Relaxed structures: P4/nmm BiOI(001) on P4/nmm BiOCl(001)

1 cell of BiOI(001) on 1 of BiOCl(001), with [010] along [100]; the film is strained by −2.5% and −2.5% in the plane and +5.6% along its normal. The learned potential PET-MAD placed the film on the substrate, for up to three pairs of terminations. DFT then relaxed up to 6 Å on each side of the interface, with the rest of the substrate held and the rest of the film rigid, and the same atoms of each slab alone.

The interface (10 Bi, 6 Cl, 4 I and 10 O atoms), relaxed in r2SCAN+rVV10:
30
Lattice="3.8929 0 0 0 3.8929 0 0 0 51.84" pbc="T T F"
Cl 1.946 0.005 6.593
Bi 3.888 1.946 7.968
O 3.892 0.004 9.223
O 1.945 1.949 9.221
Bi 1.944 0.005 10.471
Cl 0 1.946 11.81
Cl 1.946 0 13.985
Bi 0 1.946 15.316
O 0 0 16.574
O 1.946 1.946 16.574
Bi 1.946 0 17.832
Cl 0 1.946 19.162
Cl 1.946 0 21.337
Bi 3.892 1.947 22.669
O 0 0 23.918
O 1.946 1.947 23.918
Bi 1.946 0.001 25.17
Cl 0 1.948 26.507
I 1.944 3.891 29.218
Bi 3.891 1.945 31.103
O 1.944 1.946 32.355
O 3.892 3.892 32.356
Bi 1.946 3.893 33.609
I 3.892 1.946 35.524
I 1.944 3.891 38.921
Bi 3.892 1.946 40.835
O 1.945 1.943 42.094
O 3.89 3.891 42.091
Bi 1.942 3.889 43.352
I 0 1.944 45.26

The strained slab of P4/nmm BiOI(001) alone (4 Bi, 4 I and 4 O atoms), relaxed in r2SCAN+rVV10:
12
Lattice="3.8929 0 0 0 3.8929 0 0 0 30.24" pbc="T T F"
I 1.946 0 7.082
Bi 3.888 1.946 8.99
O 3.891 0 10.249
O 1.945 1.946 10.25
Bi 1.946 0.001 11.506
I 3.892 1.947 13.422
I 1.945 3.892 16.818
Bi 0 1.947 18.733
O 1.946 1.944 19.991
O 3.891 3.892 19.988
Bi 1.943 3.89 21.249
I 0.001 1.945 23.158
